Relaxed point defects in ZnTiO3 (R3c)

Each is one defect in a periodic cell, named by the atoms that it adds and removes. Nearby atoms may have rearranged, and its site needn't be the most stable one. Unless it was free, the lattice is the bulk crystal's, which may come from another functional.

V in place of one Ti atom (O48Ti15VZn16, charge -1, atomic moments summing to 1.9 μB), loosely relaxed in r2SCAN:
80
Lattice="-5.0826 -8.8034 0 -10.1652 0 0 -5.0826 -2.9345 -9.1681" pbc="T T T"
Ti -17.791 -10.267 -8.441
Ti -12.709 -10.27 -8.444
Ti -15.256 -5.868 -8.441
Ti -10.17 -5.866 -8.421
O -14.353 -10.462 -7.56
O -17.131 -8.75 -7.558
O -12.061 -8.745 -7.563
O -14.26 -7.191 -7.562
O -9.19 -7.203 -7.552
O -6.727 -6.064 -7.558
O -14.602 -4.369 -7.553
O -11.71 -2.791 -7.565
O -6.66 -2.775 -7.555
O -9.237 -10.453 -7.548
O -11.808 -6.04 -7.547
O -9.496 -4.359 -7.547
Zn -15.246 -8.802 -6.878
Zn -10.178 -8.826 -6.853
Zn -12.727 -4.376 -6.849
Zn -7.598 -4.396 -6.844
V -5.091 -2.933 -6.211
Ti -12.706 -7.338 -6.144
Ti -7.629 -7.34 -6.144
Ti -10.166 -2.937 -6.147
O -15.902 -10.222 -5.26
O -13.697 -8.661 -5.266
O -8.595 -8.655 -5.254
O -16.147 -7.528 -5.265
O -11.071 -7.516 -5.266
O -8.286 -5.836 -5.257
O -11.139 -4.258 -5.261
O -8.54 -3.119 -5.256
O -10.82 -10.171 -5.237
O -13.357 -5.84 -5.25
O -6.118 -4.287 -5.224
O -13.562 -3.162 -5.22
Zn -12.693 -10.275 -4.608
Zn -10.168 -5.866 -4.552
Zn -5.082 -5.855 -4.608
Zn -12.721 -1.483 -4.612
Ti -15.253 -8.802 -3.851
Ti -10.187 -8.842 -3.873
Ti -12.736 -4.357 -3.878
Ti -7.575 -4.4 -3.877
O -11.812 -8.99 -2.951
O -6.719 -8.991 -2.965
O -14.594 -7.293 -2.965
O -9.523 -7.297 -2.977
O -11.716 -5.712 -2.979
O -9.253 -4.601 -2.978
O -6.974 -2.882 -2.953
O -9.181 -1.321 -2.971
O -4.09 -1.323 -2.959
O -6.638 -5.738 -2.945
O -4.183 -4.603 -2.947
O -12.043 -2.881 -2.943
Zn -12.698 -7.315 -2.305
Zn -7.648 -7.342 -2.3
Zn -10.148 -2.951 -2.308
Zn -5.083 -2.935 -2.293
Ti -10.17 -5.868 -1.592
Ti -5.091 -5.869 -1.565
Ti -7.623 -1.466 -1.562
Ti -2.539 -1.479 -1.564
O -13.362 -8.76 -0.67
O -8.275 -8.757 -0.679
O -11.152 -7.189 -0.686
O -6.064 -7.195 -0.667
O -13.608 -6.066 -0.68
O -8.528 -6.064 -0.689
O -10.815 -4.353 -0.68
O -5.737 -4.355 -0.669
O -8.611 -2.79 -0.68
O -3.528 -2.793 -0.674
O -11.067 -1.654 -0.674
O -5.982 -1.66 -0.676
Zn -10.165 -8.798 -0.003
Zn -12.706 -4.407 -0.003
Zn -7.632 -4.406 -0.001
Zn -10.165 -0.001 -0.003

V in place of one Ti atom (O48Ti15VZn16, charge -3, atomic moments summing to 3.7 μB), relaxed in r2SCAN:
80
Lattice="-5.0826 -8.8034 0 -10.1652 0 0 -5.0826 -2.9345 -9.1681" pbc="T T T"
Ti -17.799 -10.262 -8.461
Ti -12.706 -10.276 -8.465
Ti -15.233 -5.855 -8.483
Ti -10.147 -5.852 -8.469
O -12.052 -8.745 -7.555
O -11.713 -2.801 -7.557
O -14.363 -10.466 -7.546
O -9.223 -10.449 -7.533
O -17.127 -8.746 -7.548
O -14.256 -7.214 -7.544
O -9.195 -7.219 -7.532
O -11.801 -6.055 -7.523
O -6.723 -6.076 -7.538
O -14.587 -4.394 -7.547
O -9.484 -4.353 -7.535
O -6.668 -2.763 -7.537
Zn -15.247 -8.801 -6.891
Zn -12.718 -4.387 -6.87
Zn -7.581 -4.403 -6.857
Zn -10.182 -8.832 -6.846
V -5.077 -2.934 -6.268
Ti -12.71 -7.317 -6.187
Ti -7.642 -7.324 -6.189
Ti -10.161 -2.936 -6.168
O -15.907 -10.23 -5.255
O -13.696 -8.668 -5.251
O -8.297 -5.829 -5.251
O -11.138 -4.261 -5.26
O -10.824 -10.145 -5.212
O -8.595 -8.657 -5.233
O -16.159 -7.538 -5.236
O -11.092 -7.511 -5.23
O -13.367 -5.832 -5.245
O -6.133 -4.293 -5.212
O -13.568 -3.16 -5.192
O -8.544 -3.112 -5.246
Zn -12.69 -10.274 -4.614
Zn -7.639 -10.274 -4.609
Zn -5.09 -5.852 -4.628
Zn -10.172 -5.869 -4.542
Ti -15.237 -8.783 -3.897
Ti -10.189 -8.841 -3.928
Ti -7.567 -4.404 -3.905
Ti -12.735 -4.341 -3.91
O -14.586 -7.285 -2.956
O -9.517 -7.278 -2.965
O -11.719 -5.712 -2.967
O -9.259 -4.599 -2.973
O -6.97 -2.884 -2.952
O -9.183 -1.328 -2.957
O -11.807 -8.989 -2.91
O -6.706 -8.998 -2.936
O -6.641 -5.743 -2.931
O -4.186 -4.604 -2.94
O -12.033 -2.88 -2.936
O -4.089 -1.327 -2.935
Zn -12.69 -7.308 -2.318
Zn -7.648 -7.348 -2.316
Zn -10.145 -2.953 -2.299
Zn -5.085 -2.93 -2.303
Ti -10.163 -5.875 -1.612
Ti -5.089 -5.868 -1.589
Ti -2.549 -1.46 -1.612
Ti -7.638 -1.443 -1.609
O -13.377 -8.76 -0.659
O -8.282 -8.747 -0.668
O -11.146 -7.194 -0.676
O -6.059 -7.199 -0.661
O -13.607 -6.065 -0.667
O -8.532 -6.056 -0.675
O -10.82 -4.365 -0.682
O -5.736 -4.362 -0.666
O -8.614 -2.807 -0.672
O -3.531 -2.802 -0.657
O -11.08 -1.664 -0.641
O -5.997 -1.678 -0.646
Zn -12.697 -4.399 -0.007
Zn -7.626 -4.402 0.001
Zn -5.092 -0.003 -0.013
Zn -0.009 -0.01 -0.006

V in place of one Ti atom (O48Ti15VZn16, charge -2, atomic moments summing to 2.8 μB), loosely relaxed in r2SCAN:
80
Lattice="-5.0826 -8.8034 0 -10.1652 0 0 -5.0826 -2.9345 -9.1681" pbc="T T T"
Zn -15.249 -11.728 -9.165
Zn -12.717 -7.347 -9.165
Zn -5.086 -2.935 -9.158
Ti -17.792 -10.26 -8.454
Ti -12.702 -10.274 -8.461
Ti -15.253 -5.869 -8.452
Ti -10.169 -5.869 -8.42
O -14.365 -10.469 -7.554
O -17.128 -8.735 -7.553
O -12.052 -8.739 -7.558
O -14.247 -7.205 -7.56
O -6.735 -6.062 -7.562
O -14.597 -4.398 -7.551
O -11.712 -2.801 -7.559
O -9.22 -10.447 -7.536
O -9.196 -7.207 -7.549
O -11.806 -6.034 -7.546
O -9.488 -4.366 -7.545
O -6.669 -2.761 -7.54
Zn -15.244 -8.803 -6.896
Zn -10.18 -8.834 -6.846
Zn -12.73 -4.375 -6.846
Zn -7.587 -4.394 -6.84
V -5.08 -2.931 -6.268
Ti -12.709 -7.344 -6.152
Ti -7.622 -7.342 -6.15
Ti -10.17 -2.929 -6.158
O -15.911 -10.222 -5.255
O -13.694 -8.669 -5.26
O -16.139 -7.524 -5.262
O -11.074 -7.501 -5.261
O -8.289 -5.84 -5.26
O -11.133 -4.261 -5.259
O -8.549 -3.117 -5.252
O -10.818 -10.138 -5.209
O -8.586 -8.648 -5.247
O -13.359 -5.845 -5.25
O -6.135 -4.294 -5.214
O -13.562 -3.172 -5.198
Zn -5.082 -5.842 -4.619
Zn -7.607 -1.484 -4.617
Zn -2.568 -1.481 -4.614
Zn -10.162 -5.866 -4.534
Ti -10.211 -8.857 -3.895
Ti -15.253 -8.803 -3.853
Ti -7.559 -4.401 -3.897
Ti -12.732 -4.342 -3.901
O -6.718 -8.985 -2.963
O -14.591 -7.299 -2.963
O -9.527 -7.29 -2.974
O -11.716 -5.712 -2.972
O -9.253 -4.604 -2.977
O -6.971 -2.875 -2.954
O -9.187 -1.324 -2.969
O -4.084 -1.318 -2.953
O -11.825 -8.979 -2.932
O -6.638 -5.746 -2.934
O -4.183 -4.607 -2.944
O -12.036 -2.873 -2.933
Zn -12.698 -7.298 -2.304
Zn -7.661 -7.342 -2.306
Zn -10.142 -2.963 -2.308
Zn -5.08 -2.934 -2.307
Ti -10.168 -5.873 -1.609
Ti -5.098 -5.862 -1.579
Ti -7.621 -1.463 -1.564
Ti -2.539 -1.484 -1.572
O -13.372 -8.772 -0.663
O -8.275 -8.759 -0.676
O -11.15 -7.191 -0.679
O -6.059 -7.197 -0.663
O -13.611 -6.068 -0.675
O -8.532 -6.064 -0.684
O -10.816 -4.356 -0.685
O -5.74 -4.351 -0.667
O -8.608 -2.796 -0.685
O -3.531 -2.796 -0.673
O -5.979 -1.657 -0.674
O -11.068 -1.647 -0.671
Zn -12.699 -4.407 -0.007

V in place of one Ti atom (O114Ti37VZn38, charge +1), relaxed in r2SCAN:
190
Lattice="7.6239 10.2706 4.584 12.7066 -1.4672 -4.584 -5.0826 11.7378 -4.584" pbc="T T T"
Zn 7.622 10.271 -9.161
O 8.269 8.878 -7.532
O 6.095 10.407 -7.534
O 8.506 11.526 -7.534
Zn 5.06 8.812 -6.913
Zn 10.168 8.779 -6.914
Zn 7.642 13.219 -6.914
Ti 10.165 5.865 -6.144
Ti 2.538 10.271 -6.143
V 7.624 10.269 -6.111
Ti 10.167 14.672 -6.143
O 12.052 2.982 -5.261
O 9.182 4.55 -5.261
O 6.728 5.687 -5.261
O 11.802 5.683 -5.26
O 4.454 7.408 -5.266
O 9.512 7.41 -5.28
O 1.563 8.946 -5.259
O 6.729 8.997 -5.304
O 11.688 8.956 -5.265
O -0.901 10.08 -5.262
O 4.203 10.066 -5.28
O 9.173 10.132 -5.304
O 6.969 11.681 -5.304
O 1.891 11.781 -5.261
O 12.042 11.786 -5.26
O 4.103 13.338 -5.26
O 9.158 13.335 -5.28
O 6.73 14.446 -5.267
O 11.799 14.48 -5.262
O 9.508 16.181 -5.259
O 11.722 17.748 -5.261
Zn 10.165 2.929 -4.579
Zn 2.544 7.33 -4.589
Zn 7.642 7.319 -4.554
Zn 12.71 7.34 -4.588
Zn -0.004 11.74 -4.578
Zn 5.06 11.73 -4.555
Zn 10.17 11.76 -4.554
Zn 7.617 16.138 -4.589
Zn 12.71 16.141 -4.578
Ti 10.174 -0.008 -3.842
Ti 7.621 4.393 -3.846
Ti 12.702 4.407 -3.849
Ti 0.006 8.803 -3.849
Ti 5.038 8.801 -3.843
Ti 10.189 8.765 -3.842
Ti -2.554 13.199 -3.842
Ti 2.534 13.209 -3.846
Ti 7.643 13.243 -3.843
Ti 12.713 13.207 -3.846
Ti 10.161 17.599 -3.849
Ti 15.248 17.618 -3.842
O 8.535 -0.194 -2.966
O 5.734 1.514 -2.968
O 10.831 1.499 -2.961
O 3.527 3.08 -2.969
O 8.617 3.073 -2.97
O 13.701 3.088 -2.978
O 5.987 4.209 -2.967
O 11.069 4.198 -2.966
O 3.198 5.926 -2.976
O 8.277 5.913 -2.971
O 13.357 5.921 -2.971
O 0.992 7.48 -2.972
O 6.073 7.491 -3.003
O 11.139 7.468 -2.964
O -1.634 8.599 -2.978
O 3.439 8.627 -2.964
O 8.525 8.616 -3.003
O 13.599 8.61 -2.976
O 0.642 10.323 -2.966
O 5.74 10.317 -3.003
O 10.807 10.316 -3.003
O 15.899 10.317 -2.97
O -1.576 11.878 -2.96
O 3.524 11.882 -2.971
O 8.606 11.877 -3.003
O 13.692 11.884 -2.968
O 0.894 13.01 -2.969
O 5.992 13.004 -3.004
O 11.069 13.015 -2.972
O 16.152 13.012 -2.968
O -1.896 14.713 -2.966
O 3.192 14.718 -2.967
O 8.292 14.715 -2.964
O 13.361 14.729 -2.97
O 0.986 16.285 -2.968
O 6.075 16.275 -2.976
O 11.161 16.29 -2.966
O 16.232 16.293 -2.966
O 3.445 17.414 -2.969
O 8.523 17.41 -2.972
O 13.616 17.434 -2.96
O 10.805 19.124 -2.978
Zn 7.624 1.467 -2.284
Zn 10.157 5.846 -2.276
Zn 0.003 5.868 -2.286
Zn 5.088 5.873 -2.286
Zn 15.246 5.872 -2.286
Zn 2.526 10.287 -2.277
Zn 7.623 10.269 -2.297
Zn 12.7 10.273 -2.286
Zn -0.002 14.671 -2.285
Zn 5.082 14.665 -2.286
Zn 10.186 14.676 -2.277
Zn 15.247 14.673 -2.284
Zn 7.621 19.071 -2.286
Ti -0.005 2.933 -1.556
Ti 5.079 2.932 -1.551
Ti 10.162 2.921 -1.555
Ti 7.625 7.335 -1.557
Ti 17.791 7.331 -1.555
Ti -0.009 11.744 -1.555
Ti 5.082 11.734 -1.557
Ti 10.163 11.738 -1.557
Ti 15.249 11.735 -1.552
Ti 2.54 16.141 -1.551
Ti 12.717 16.142 -1.555
Ti 5.083 20.545 -1.555
Ti 2.536 7.328 -1.549
Ti 12.714 7.334 -1.548
Ti 7.62 16.146 -1.549
O 1.887 0.049 -0.674
O 4.092 1.612 -0.669
O 1.63 2.736 -0.667
O 6.723 2.74 -0.676
O 4.429 4.45 -0.676
O 9.515 4.437 -0.674
O 1.555 6.011 -0.676
O 6.638 6.017 -0.684
O 11.72 6.01 -0.682
O 4.181 7.145 -0.683
O 9.262 7.143 -0.683
O 14.348 7.143 -0.677
O 17.146 8.845 -0.666
O 1.887 8.853 -0.682
O 6.97 8.851 -0.691
O 12.052 8.85 -0.682
O 4.098 10.415 -0.682
O 9.18 10.412 -0.691
O 14.262 10.413 -0.677
O 19.344 10.413 -0.675
O 1.627 11.549 -0.675
O 6.723 11.546 -0.691
O 11.801 11.542 -0.685
O 16.888 11.54 -0.67
O 4.434 13.251 -0.684
O 9.513 13.251 -0.682
O 14.595 13.255 -0.676
O 1.554 14.815 -0.676
O 6.64 14.814 -0.682
O 11.73 14.824 -0.674
O 4.181 15.948 -0.678
O 9.266 15.947 -0.683
O 1.892 17.658 -0.669
O 6.971 17.656 -0.676
O 4.097 19.229 -0.666
O 1.641 20.349 -0.675
Zn 2.541 4.395 0.005
Zn 7.621 4.404 0.009
Zn 5.083 8.802 0.008
Zn 10.165 8.802 0.008
Zn 15.252 8.805 0.005
Zn 2.546 13.205 0.008
Zn 7.623 13.204 0.008
Zn 12.704 13.2 0.009
Zn 5.077 17.609 0.004
Ti 5.08 5.868 0.739
Ti 10.166 5.865 0.739
Ti 2.537 10.269 0.739
Ti 7.623 10.27 0.732
Ti 12.706 10.269 0.739
Ti 5.082 14.673 0.739
Ti 10.165 14.675 0.739
O 3.443 5.676 1.619
O 5.737 7.384 1.613
O 10.816 7.381 1.617
O 8.611 8.948 1.611
O 13.694 8.947 1.619
O 3.526 8.95 1.617
O 5.985 10.077 1.611
O 11.067 10.08 1.613
O 8.275 11.786 1.611
O 6.068 13.347 1.613
O 8.529 14.48 1.616
O 5.735 16.188 1.619
Zn 7.627 7.336 2.301
Zn 5.08 11.734 2.301
Zn 10.163 11.741 2.3

V in place of one Ti atom (O114Ti37VZn38, atomic moments summing to 0.9 μB), relaxed in r2SCAN:
190
Lattice="7.6239 10.2706 4.584 12.7066 -1.4672 -4.584 -5.0826 11.7378 -4.584" pbc="T T T"
O 8.249 8.876 -7.543
O 6.067 10.409 -7.544
O 8.538 11.547 -7.538
Zn 5.086 8.8 -6.855
Zn 10.143 8.821 -6.858
Zn 7.64 13.22 -6.909
V 7.586 10.308 -6.171
Ti 10.163 5.866 -6.143
Ti 2.536 10.272 -6.141
Ti 10.169 14.673 -6.145
O 12.053 2.979 -5.263
O 9.18 4.541 -5.267
O 6.721 5.673 -5.265
O 11.807 5.675 -5.267
O 4.422 7.376 -5.265
O 9.509 7.371 -5.26
O 1.55 8.949 -5.266
O 6.627 8.941 -5.274
O 11.723 8.95 -5.267
O 9.248 10.047 -5.268
O -0.903 10.082 -5.266
O 4.17 10.086 -5.262
O 6.978 11.71 -5.278
O 1.886 11.792 -5.267
O 12.053 11.784 -5.268
O 4.106 13.343 -5.267
O 9.168 13.339 -5.278
O 6.731 14.457 -5.275
O 11.803 14.481 -5.266
O 9.511 16.182 -5.263
O 11.722 17.749 -5.263
Zn 10.164 2.928 -4.582
Zn 2.535 7.34 -4.577
Zn 7.617 7.349 -4.595
Zn 12.702 7.339 -4.582
Zn -5.079 11.735 -4.585
Zn -0.003 11.743 -4.581
Zn 5.069 11.733 -4.559
Zn 10.152 11.708 -4.62
Zn 7.622 16.14 -4.59
Zn 12.71 16.138 -4.578
Ti 10.163 -0.007 -3.85
Ti 7.625 4.404 -3.851
Ti 12.707 4.408 -3.857
Ti 5.098 8.796 -3.868
Ti 10.142 8.815 -3.861
Ti 2.54 13.208 -3.852
Ti 12.7 13.198 -3.852
Ti -0.008 8.808 -3.845
Ti -2.541 13.204 -3.846
Ti 7.642 13.229 -3.847
Ti 10.164 17.609 -3.849
Ti 15.242 17.616 -3.844
O 8.525 -0.189 -2.975
O 5.735 1.515 -2.974
O 10.829 1.503 -2.969
O 3.527 3.08 -2.972
O 8.617 3.076 -2.974
O 13.702 3.088 -2.981
O 5.987 4.21 -2.973
O 11.072 4.207 -2.974
O 3.194 5.913 -2.972
O 8.278 5.914 -2.971
O 13.361 5.918 -2.975
O 0.982 7.484 -2.973
O 6.067 7.476 -2.966
O 11.155 7.483 -2.98
O -1.647 8.625 -2.968
O 3.45 8.606 -2.978
O 8.522 8.607 -2.958
O 13.61 8.616 -2.972
O 0.658 10.321 -2.975
O 5.735 10.322 -2.982
O 10.813 10.322 -2.975
O 15.903 10.318 -2.974
O -1.551 11.883 -2.976
O 3.528 11.884 -2.974
O 8.604 11.882 -2.987
O 13.691 11.879 -2.973
O 0.906 13.015 -2.975
O 5.992 13.009 -2.997
O 11.065 13.012 -2.977
O 16.153 13.012 -2.973
O -1.884 14.724 -2.973
O 3.197 14.721 -2.974
O 8.285 14.718 -2.97
O 13.356 14.716 -2.974
O 0.987 16.285 -2.969
O 6.073 16.277 -2.98
O 11.15 16.283 -2.976
O 16.23 16.289 -2.972
O 3.448 17.415 -2.971
O 8.524 17.413 -2.972
O 13.608 17.41 -2.973
O 10.819 19.121 -2.97
Zn 7.624 1.472 -2.29
Zn 0.004 5.869 -2.287
Zn 5.083 5.868 -2.281
Zn 10.17 5.876 -2.297
Zn 15.245 5.873 -2.283
Zn 2.549 10.263 -2.297
Zn 7.619 10.271 -2.299
Zn 12.699 10.271 -2.286
Zn 0.005 14.67 -2.287
Zn 5.085 14.666 -2.288
Zn 10.176 14.67 -2.286
Zn 15.243 14.67 -2.291
Zn 7.621 19.073 -2.285
Ti -0.001 2.932 -1.558
Ti 5.084 2.936 -1.559
Ti 10.166 2.931 -1.562
Ti 2.545 7.339 -1.563
Ti 7.624 7.337 -1.558
Ti 12.7 7.338 -1.565
Ti 17.789 7.333 -1.558
Ti 0.004 11.733 -1.558
Ti 5.084 11.733 -1.56
Ti 10.165 11.736 -1.567
Ti 15.247 11.734 -1.558
Ti 2.542 16.139 -1.556
Ti 7.619 16.147 -1.554
Ti 12.705 16.135 -1.559
Ti 5.082 20.544 -1.559
O 1.888 0.051 -0.677
O 4.099 1.616 -0.682
O 1.635 2.743 -0.676
O 6.726 2.746 -0.682
O 4.43 4.45 -0.677
O 9.518 4.443 -0.681
O 1.558 6.015 -0.685
O 6.639 6.013 -0.675
O 11.722 6.012 -0.683
O 4.18 7.144 -0.677
O 9.264 7.14 -0.677
O 14.342 7.143 -0.682
O 17.138 8.848 -0.674
O 1.889 8.853 -0.682
O 6.97 8.852 -0.678
O 12.051 8.852 -0.68
O 4.103 10.413 -0.682
O 9.178 10.415 -0.686
O 14.263 10.413 -0.679
O 19.348 10.41 -0.676
O 1.645 11.546 -0.683
O 6.723 11.547 -0.685
O 11.801 11.546 -0.683
O 16.888 11.541 -0.679
O 14.594 13.249 -0.68
O 4.436 13.253 -0.686
O 9.511 13.253 -0.687
O 1.559 14.815 -0.68
O 6.641 14.815 -0.685
O 11.721 14.812 -0.681
O 4.182 15.948 -0.68
O 9.259 15.95 -0.681
O 1.891 17.656 -0.678
O 6.963 17.656 -0.677
O 4.096 19.228 -0.672
O 1.638 20.35 -0.679
Zn 2.541 4.403 0.001
Zn 7.626 4.406 0.006
Zn 5.083 8.8 0.006
Zn 10.163 8.803 0.001
Zn 15.246 8.799 0.004
Zn 2.547 13.205 0.003
Zn 7.625 13.205 0.004
Zn 12.705 13.201 0.005
Zn 5.074 17.612 0.01
Ti 5.084 5.87 0.737
Ti 10.166 5.868 0.732
Ti 2.539 10.271 0.733
Ti 7.623 10.27 0.731
Ti 12.705 10.27 0.734
Ti 5.083 14.673 0.734
Ti 10.164 14.672 0.732
O 3.446 5.681 1.617
O 5.739 7.384 1.615
O 10.817 7.382 1.614
O 3.528 8.949 1.613
O 8.61 8.949 1.611
O 13.689 8.946 1.609
O 5.987 10.08 1.613
O 11.066 10.082 1.611
O 8.276 11.786 1.611
O 6.068 13.348 1.611
O 8.526 14.478 1.612
O 5.739 16.187 1.608
Zn 7.628 7.336 2.299
Zn 5.082 11.736 2.296
Zn 10.164 11.742 2.297
